Relaxed structures from a DFT study of the Ga vacancy at the As core of the 30° Shockley partial in GaAs (F-43m)

They can include metastable forms and reference structures, such as a clean host or a free molecule. Learned potentials proposed many of the starting structures, and made any amorphous part.

The defect in the dipole's cell (As288Ga287, charge +1), relaxed in r2SCAN:
575
Lattice="21.4436 -19.6645 0.9696 20.3312 19.6645 -0.8532 0 0 16.0337" pbc="T T T"
As 12.497 9.404 -0.363
Ga 28.727 10.232 -0.283
As 17.199 6.137 -0.186
As 24.156 6.126 -0.152
Ga 19.522 6.945 -0.153
Ga 26.463 6.94 -0.204
As 19.49 9.396 -0.162
As 26.431 9.395 -0.204
Ga 14.832 10.217 -0.234
Ga 21.806 10.207 -0.154
As 14.855 12.677 -0.205
Ga 17.277 3.69 -0.122
Ga 24.225 3.673 -0.1
As 21.801 12.661 -0.115
Ga 17.186 13.491 -0.128
Ga 24.108 13.473 -0.136
As 24.118 15.926 -0.059
As 17.248 15.947 -0.04
Ga 19.577 16.782 -0.008
Ga 12.966 -2.877 0.213
Ga 26.863 -2.858 0.233
As 31.643 -3.586 0.394
Ga 10.719 -6.249 0.461
Ga 31.624 -6.067 0.494
As 10.725 -3.795 0.505
As 8.395 -6.991 0.61
Ga 6.068 -2.899 0.799
Ga 33.999 -2.805 0.863
Ga 3.852 0.448 0.999
As 6.083 -0.445 1.051
As 41.222 -0.419 1.115
Ga 38.931 0.417 1.169
As 4.224 2.883 1.22
As 34.164 -0.363 1.283
Ga 6.6 3.653 1.312
As 6.648 6.119 1.375
Ga 34.489 3.753 1.507
As 34.527 6.197 1.536
Ga 8.994 6.907 1.549
As 9.343 -0.544 1.611
Ga 11.33 10.252 1.614
As 11.422 2.8 1.705
As 32.191 2.998 1.676
As 13.69 6.131 1.721
Ga 29.911 7 1.673
As 29.891 9.444 1.697
Ga 13.735 3.678 1.805
Ga 27.683 3.68 1.849
As 27.625 6.138 1.791
Ga 16.02 6.949 1.804
As 16.002 9.404 1.784
As 22.961 9.388 1.846
Ga 18.327 10.215 1.84
Ga 25.27 10.201 1.81
As 25.258 12.652 1.846
As 18.432 2.861 1.905
As 25.386 2.857 1.908
Ga 20.749 3.671 1.916
As 20.681 6.123 1.86
Ga 22.995 6.935 1.853
As 18.337 12.671 1.879
Ga 20.655 13.489 1.901
As 16.207 -0.406 2.049
As 23.22 -0.419 2.04
As 30.045 -0.407 1.954
Ga 11.535 0.354 2.012
Ga 18.532 0.412 2.031
Ga 25.522 0.403 2.005
As 20.7 15.945 1.989
Ga 23.01 16.779 1.98
As 18.73 -16.783 2.213
Ga 21.041 -15.952 2.184
Ga 21.102 -6.135 2.25
As 21.042 -3.682 2.178
Ga 16.386 -2.855 2.186
Ga 23.357 -2.87 2.184
As 21.107 -13.498 2.255
Ga 16.498 -12.663 2.313
Ga 23.427 -12.682 2.267
As 16.502 -10.211 2.331
As 23.451 -10.226 2.289
Ga 18.811 -9.4 2.287
Ga 25.777 -9.417 2.333
As 25.77 -6.96 2.302
As 18.788 -6.946 2.264
Ga 14.143 -6.125 2.325
As 14.081 -3.66 2.262
As 28.054 -3.681 2.28
Ga 30.374 -2.82 2.319
Ga 28.095 -6.137 2.374
Ga 9.472 -2.829 2.429
Ga 32.171 0.657 2.379
As 30.456 -10.276 2.476
Ga 11.869 -9.417 2.456
As 11.849 -6.962 2.483
As 32.794 -6.936 2.533
Ga 7.227 -6.201 2.635
As 7.239 -3.762 2.714
Ga 35.135 -6.148 2.758
As 35.189 -3.69 2.845
Ga 37.544 -2.885 2.944
Ga 7.533 0.402 2.935
As 2.81 -0.421 3.019
Ga 0.529 0.427 3.06
As 37.791 -0.432 3.157
Ga 35.507 0.371 3.248
As 7.78 2.835 3.328
As 35.617 2.862 3.462
Ga 10.151 3.599 3.618
As 10.167 6.078 3.597
Ga 33.377 7.002 3.556
As 12.497 9.411 3.648
Ga 31.086 3.85 3.69
As 31.052 6.267 3.68
Ga 12.494 6.94 3.698
Ga 28.735 10.224 3.724
As 14.925 2.86 3.838
As 28.844 2.863 3.841
As 17.192 6.13 3.823
Ga 26.466 6.947 3.801
As 19.49 9.395 3.845
As 26.432 9.399 3.801
Ga 14.829 10.226 3.776
As 14.847 12.687 3.808
As 21.918 2.854 3.928
Ga 17.253 3.678 3.888
Ga 24.223 3.669 3.906
As 24.161 6.124 3.854
Ga 19.516 6.941 3.857
Ga 21.807 10.21 3.854
As 21.812 12.667 3.892
Ga 17.178 13.493 3.886
Ga 24.122 13.486 3.868
As 19.739 -0.413 4.029
Ga 15.016 0.414 4.045
Ga 22.045 0.403 4.023
Ga 28.916 0.381 3.978
As 17.23 15.948 3.982
As 24.163 15.945 3.951
Ga 19.555 16.78 4.009
As 12.689 -0.422 4.112
As 26.63 -0.423 4.051
As 22.182 -16.777 4.183
Ga 17.577 -15.957 4.235
Ga 24.511 -15.947 4.199
As 17.562 -3.678 4.188
As 24.532 -3.693 4.212
Ga 19.868 -2.863 4.165
Ga 26.851 -2.868 4.248
As 17.639 -13.497 4.3
As 24.586 -13.494 4.275
Ga 19.95 -12.678 4.267
Ga 26.922 -12.693 4.338
As 19.966 -10.221 4.289
As 26.955 -10.23 4.35
Ga 15.344 -9.395 4.339
Ga 22.283 -9.408 4.288
As 22.266 -6.954 4.263
As 15.317 -6.942 4.316
Ga 17.625 -6.131 4.263
Ga 24.588 -6.146 4.29
Ga 12.91 -2.86 4.275
As 13.044 -10.222 4.427
As 29.302 -6.939 4.403
As 31.661 -3.583 4.398
Ga 29.29 -9.414 4.454
Ga 10.653 -6.109 4.476
Ga 31.631 -6.066 4.498
As 10.604 -3.629 4.467
As 8.381 -6.993 4.615
Ga 6.142 -2.899 4.758
Ga 34.04 -2.841 4.857
As 6.359 -0.437 4.924
Ga 32.257 0.653 4.863
Ga 4.057 0.429 4.988
As 41.146 -0.42 5.155
Ga 38.859 0.421 5.216
As 4.238 2.884 5.224
As 34.382 -0.427 5.28
Ga 6.581 3.699 5.3
As 6.644 6.152 5.386
Ga 34.511 3.76 5.485
As 34.534 6.203 5.54
As 32.23 2.98 5.639
Ga 8.986 6.94 5.559
Ga 11.33 10.263 5.624
As 11.383 2.795 5.706
As 13.68 6.122 5.73
Ga 29.904 7.005 5.711
As 29.89 9.442 5.716
Ga 13.721 3.661 5.805
Ga 27.673 3.682 5.827
As 27.619 6.139 5.799
Ga 16.014 6.943 5.81
As 16 9.4 5.79
Ga 18.327 10.212 5.846
Ga 25.269 10.197 5.817
As 30.244 -0.35 5.947
As 18.441 2.861 5.905
As 25.378 2.854 5.915
Ga 20.754 3.674 5.921
As 20.685 6.125 5.865
Ga 22.998 6.935 5.857
As 22.961 9.388 5.853
As 25.254 12.647 5.857
As 18.341 12.668 5.883
Ga 20.66 13.489 5.904
As 16.288 -0.413 6.014
Ga 18.585 0.412 6.015
Ga 25.48 0.4 6.037
As 20.709 15.945 5.988
Ga 23.019 16.784 5.971
As 23.186 -0.423 6.056
As 18.714 -16.78 6.226
Ga 21.03 -15.949 6.197
As 14.109 -3.699 6.248
As 21.034 -3.683 6.185
Ga 16.402 -2.863 6.183
Ga 23.349 -2.873 6.192
Ga 11.611 0.386 6.218
As 21.102 -13.494 6.265
Ga 16.503 -12.656 6.317
Ga 23.422 -12.673 6.278
As 16.5 -10.203 6.338
As 23.452 -10.218 6.298
Ga 18.811 -9.398 6.296
Ga 25.78 -9.409 6.343
As 25.778 -6.951 6.31
As 18.784 -6.945 6.272
Ga 14.155 -6.151 6.327
Ga 21.098 -6.136 6.259
As 28.077 -3.663 6.284
Ga 30.402 -2.784 6.317
Ga 11.872 -9.434 6.432
As 11.858 -6.99 6.416
Ga 28.108 -6.125 6.38
As 30.454 -10.253 6.49
As 32.791 -6.928 6.546
Ga 7.222 -6.212 6.642
Ga 9.516 -2.995 6.607
As 7.222 -3.772 6.734
Ga 35.131 -6.141 6.779
As 35.175 -3.683 6.883
Ga 37.525 -2.871 6.967
As 2.856 -0.414 6.961
Ga 0.571 0.427 7.022
Ga 7.331 0.437 7.02
As 37.709 -0.412 7.219
As 9.51 -0.603 7.255
Ga 35.412 0.451 7.342
As 7.752 2.857 7.316
As 35.6 2.91 7.483
Ga 10.141 3.615 7.618
As 10.158 6.089 7.603
Ga 33.372 6.997 7.564
Ga 31.087 3.729 7.677
As 31.071 6.183 7.679
Ga 12.492 6.944 7.702
As 12.497 9.414 7.655
Ga 28.723 10.22 7.731
As 14.956 2.862 7.835
As 28.815 2.885 7.839
As 17.203 6.14 7.827
Ga 26.461 6.935 7.812
As 26.427 9.388 7.81
Ga 14.833 10.223 7.783
As 14.857 12.682 7.813
Ga 28.998 0.44 7.91
As 21.92 2.853 7.936
Ga 17.271 3.691 7.888
Ga 24.225 3.671 7.914
As 24.155 6.123 7.863
Ga 19.524 6.947 7.863
As 19.492 9.399 7.854
Ga 21.808 10.21 7.861
As 21.805 12.664 7.901
Ga 17.188 13.494 7.89
Ga 24.113 13.478 7.873
As 26.697 -0.411 8.025
Ga 15.219 0.425 8.028
Ga 22.031 0.401 8.045
As 17.25 15.95 7.979
As 24.132 15.933 7.956
Ga 19.58 16.784 8.012
As 12.974 -0.453 8.108
As 19.729 -0.413 8.051
As 22.187 -16.777 8.185
Ga 24.512 -15.946 8.199
As 17.56 -3.68 8.199
As 24.54 -3.686 8.216
Ga 19.868 -2.863 8.176
Ga 26.861 -2.86 8.247
Ga 17.579 -15.951 8.252
As 17.638 -13.492 8.31
As 24.587 -13.494 8.28
Ga 19.95 -12.677 8.279
As 19.968 -10.22 8.297
Ga 22.286 -9.406 8.299
As 22.271 -6.951 8.271
As 15.311 -6.947 8.334
Ga 17.62 -6.134 8.274
Ga 24.594 -6.142 8.298
Ga 12.985 -2.911 8.27
Ga 26.919 -12.685 8.35
As 13.029 -10.216 8.435
As 26.952 -10.225 8.365
Ga 15.337 -9.403 8.354
As 29.297 -6.937 8.418
As 31.643 -3.583 8.411
Ga 29.286 -9.41 8.469
Ga 10.725 -6.304 8.467
Ga 31.624 -6.064 8.512
As 10.758 -3.894 8.465
As 8.392 -7.009 8.614
Ga 6.091 -2.901 8.751
Ga 33.998 -2.803 8.881
As 6.144 -0.432 8.958
Ga 3.906 0.446 9.022
As 41.234 -0.419 9.151
Ga 38.939 0.418 9.197
As 4.22 2.889 9.236
As 34.161 -0.361 9.3
Ga 6.577 3.692 9.303
As 6.639 6.145 9.401
Ga 34.488 3.754 9.525
As 34.525 6.198 9.553
Ga 8.985 6.925 9.575
Ga 11.331 10.257 9.633
As 11.44 2.827 9.679
As 32.19 2.999 9.694
As 13.699 6.142 9.73
Ga 29.91 6.996 9.69
As 29.893 9.438 9.712
As 9.595 -0.615 9.784
Ga 13.76 3.692 9.794
As 27.624 6.135 9.808
Ga 16.029 6.957 9.816
As 16.006 9.411 9.8
Ga 25.273 10.201 9.823
As 18.449 2.864 9.911
As 25.385 2.856 9.923
Ga 20.76 3.677 9.928
Ga 27.682 3.678 9.866
As 20.688 6.129 9.875
Ga 23 6.939 9.868
As 22.965 9.392 9.861
Ga 18.332 10.221 9.856
As 18.343 12.676 9.896
As 25.263 12.654 9.858
Ga 20.662 13.493 9.917
As 30.041 -0.407 9.97
Ga 11.773 0.42 10.03
Ga 25.521 0.402 10.019
As 20.712 15.95 10.007
Ga 23.027 16.782 9.989
As 16.303 -0.412 10.077
As 23.218 -0.419 10.053
Ga 18.6 0.417 10.058
As 18.73 -16.782 10.233
Ga 21.041 -15.953 10.206
As 21.044 -3.682 10.191
Ga 16.424 -2.864 10.208
Ga 23.358 -2.87 10.199
As 21.107 -13.498 10.275
Ga 16.497 -12.663 10.329
Ga 23.427 -12.682 10.29
As 16.501 -10.212 10.345
As 23.45 -10.226 10.31
Ga 18.811 -9.401 10.303
As 25.768 -6.959 10.323
As 18.789 -6.947 10.277
Ga 21.103 -6.135 10.266
As 14.124 -3.688 10.291
As 28.051 -3.679 10.297
Ga 30.372 -2.82 10.336
Ga 25.776 -9.417 10.359
Ga 14.164 -6.15 10.354
Ga 28.094 -6.135 10.394
Ga 9.539 -3.008 10.376
Ga 32.168 0.658 10.395
As 30.454 -10.262 10.504
Ga 11.88 -9.451 10.474
As 11.874 -7.006 10.482
As 32.794 -6.932 10.552
Ga 7.234 -6.21 10.633
As 7.249 -3.764 10.693
Ga 35.135 -6.146 10.776
Ga 7.525 0.406 10.829
As 35.189 -3.688 10.863
Ga 37.543 -2.885 10.961
As 2.873 -0.423 11.048
Ga 0.573 0.424 11.09
As 37.785 -0.431 11.175
Ga 35.502 0.372 11.266
As 7.802 2.822 11.296
As 35.615 2.863 11.48
Ga 10.17 3.575 11.603
As 10.178 6.061 11.617
Ga 33.379 6.996 11.58
Ga 31.084 3.85 11.708
As 31.051 6.266 11.699
Ga 12.503 6.935 11.71
As 12.498 9.407 11.665
Ga 28.739 10.221 11.739
As 14.965 2.882 11.836
As 17.205 6.142 11.836
Ga 26.47 6.948 11.818
As 26.435 9.402 11.817
Ga 14.83 10.224 11.793
As 14.847 12.686 11.824
As 21.923 2.857 11.945
As 28.843 2.863 11.859
Ga 17.29 3.695 11.897
Ga 24.227 3.672 11.923
As 24.164 6.127 11.871
Ga 19.527 6.951 11.873
As 19.497 9.403 11.862
Ga 21.815 10.216 11.87
As 21.82 12.673 11.908
Ga 17.179 13.492 11.902
Ga 24.132 13.491 11.878
Ga 22.066 0.406 12.05
Ga 28.913 0.381 11.996
As 17.232 15.948 11.998
As 24.179 15.951 11.962
Ga 19.558 16.779 12.023
As 12.857 -0.4 12.125
As 19.768 -0.412 12.065
As 26.627 -0.422 12.069
Ga 15.174 0.457 12.064
As 22.191 -16.779 12.205
Ga 24.52 -15.955 12.219
As 17.584 -3.685 12.212
As 24.531 -3.691 12.23
Ga 19.888 -2.863 12.187
Ga 17.576 -15.957 12.254
As 17.638 -13.497 12.317
As 24.589 -13.501 12.299
Ga 19.948 -12.678 12.285
As 19.964 -10.221 12.307
Ga 22.282 -9.407 12.307
As 15.331 -6.958 12.343
As 22.266 -6.953 12.282
Ga 17.637 -6.139 12.285
Ga 24.587 -6.144 12.31
Ga 12.98 -2.878 12.3
Ga 26.849 -2.866 12.266
Ga 26.924 -12.701 12.372
As 26.955 -10.236 12.379
Ga 15.35 -9.409 12.362
As 29.299 -6.937 12.425
As 10.673 -3.681 12.433
As 31.658 -3.583 12.416
As 13.048 -10.229 12.455
Ga 29.287 -9.411 12.48
Ga 10.691 -6.19 12.476
Ga 31.629 -6.066 12.517
As 8.387 -6.988 12.625
Ga 6.164 -2.904 12.735
Ga 34.038 -2.842 12.874
Ga 32.253 0.652 12.879
As 6.539 -0.465 12.96
Ga 4.151 0.408 13.027
As 41.149 -0.421 13.162
Ga 38.861 0.422 13.228
As 4.268 2.867 13.241
As 34.376 -0.428 13.296
Ga 6.621 3.638 13.314
As 6.663 6.107 13.409
Ga 34.51 3.758 13.504
As 34.534 6.201 13.563
Ga 8.995 6.92 13.579
Ga 11.33 10.255 13.641
As 11.454 2.737 13.718
As 32.228 2.979 13.657
As 13.68 6.108 13.743
Ga 29.905 7.007 13.729
As 29.891 9.448 13.735
Ga 13.79 3.648 13.826
Ga 27.674 3.684 13.845
As 27.62 6.142 13.817
Ga 16.018 6.937 13.826
As 15.999 9.395 13.806
Ga 25.276 10.199 13.834
As 18.449 2.867 13.926
As 25.379 2.857 13.934
Ga 20.762 3.678 13.939
As 20.69 6.13 13.884
Ga 23.003 6.939 13.875
As 22.966 9.394 13.87
Ga 18.328 10.21 13.863
As 18.342 12.666 13.899
As 25.255 12.655 13.874
Ga 20.661 13.488 13.92
As 30.241 -0.351 13.965
As 11.415 0.239 14.021
Ga 18.61 0.419 14.05
As 20.712 15.944 14.002
Ga 23.024 16.782 13.985
As 16.315 -0.414 14.06
As 23.193 -0.421 14.085
Ga 25.485 0.403 14.06
As 18.717 -16.78 14.244
Ga 21.033 -15.95 14.215
As 21.041 -3.683 14.21
Ga 16.429 -2.867 14.205
Ga 23.354 -2.871 14.214
As 21.101 -13.495 14.283
Ga 16.503 -12.66 14.337
Ga 23.421 -12.675 14.296
As 23.451 -10.22 14.316
Ga 18.812 -9.4 14.316
As 25.777 -6.951 14.329
As 18.789 -6.947 14.295
Ga 14.168 -6.165 14.349
Ga 21.102 -6.136 14.279
As 14.135 -3.708 14.278
As 28.076 -3.661 14.302
Ga 30.401 -2.784 14.335
As 16.503 -10.209 14.361
Ga 25.779 -9.411 14.365
Ga 28.106 -6.123 14.4
As 30.456 -10.269 14.507
Ga 11.875 -9.436 14.462
As 11.865 -6.985 14.457
Ga 9.53 -3.357 14.539
As 32.79 -6.934 14.562
Ga 7.229 -6.222 14.664
Ga 35.13 -6.145 14.795
As 7.186 -3.744 14.76
As 35.174 -3.686 14.898
Ga 37.523 -2.873 14.981
As 2.864 -0.419 14.957
Ga 0.573 0.429 15.022
As 37.704 -0.414 15.227
Ga 7.321 0.395 15.209
As 7.825 2.795 15.349
Ga 35.408 0.449 15.355
As 35.6 2.907 15.5
As 10.176 6.047 15.605
Ga 33.371 7 15.585
Ga 10.208 3.559 15.676
Ga 31.087 3.73 15.694
As 31.071 6.185 15.697
Ga 12.498 6.931 15.723
Ga 29.001 0.441 15.929
As 14.956 2.871 15.873
As 28.815 2.887 15.856
As 12.824 -0.397 16.038
As 26.7 -0.41 16.046
Ga 15.134 0.435 16.009
As 21.919 2.855 15.958
As 19.725 -0.412 16.087
Ga 22.03 0.403 16.073
As 22.197 -16.778 16.199
Ga 24.527 -15.954 16.216
As 17.56 -3.678 16.23
As 24.542 -3.685 16.236
Ga 19.869 -2.863 16.199
Ga 17.578 -15.953 16.268
As 17.638 -13.494 16.329
As 24.591 -13.5 16.292
Ga 19.949 -12.677 16.295
As 19.969 -10.221 16.316
Ga 22.285 -9.406 16.316
As 22.273 -6.951 16.29
Ga 17.622 -6.133 16.295
Ga 24.594 -6.14 16.315
Ga 26.928 -12.706 16.365
As 26.956 -10.24 16.378
Ga 15.338 -9.404 16.374
As 15.313 -6.949 16.36
As 29.297 -6.942 16.432
As 13.028 -10.21 16.463
Ga 29.288 -9.416 16.484
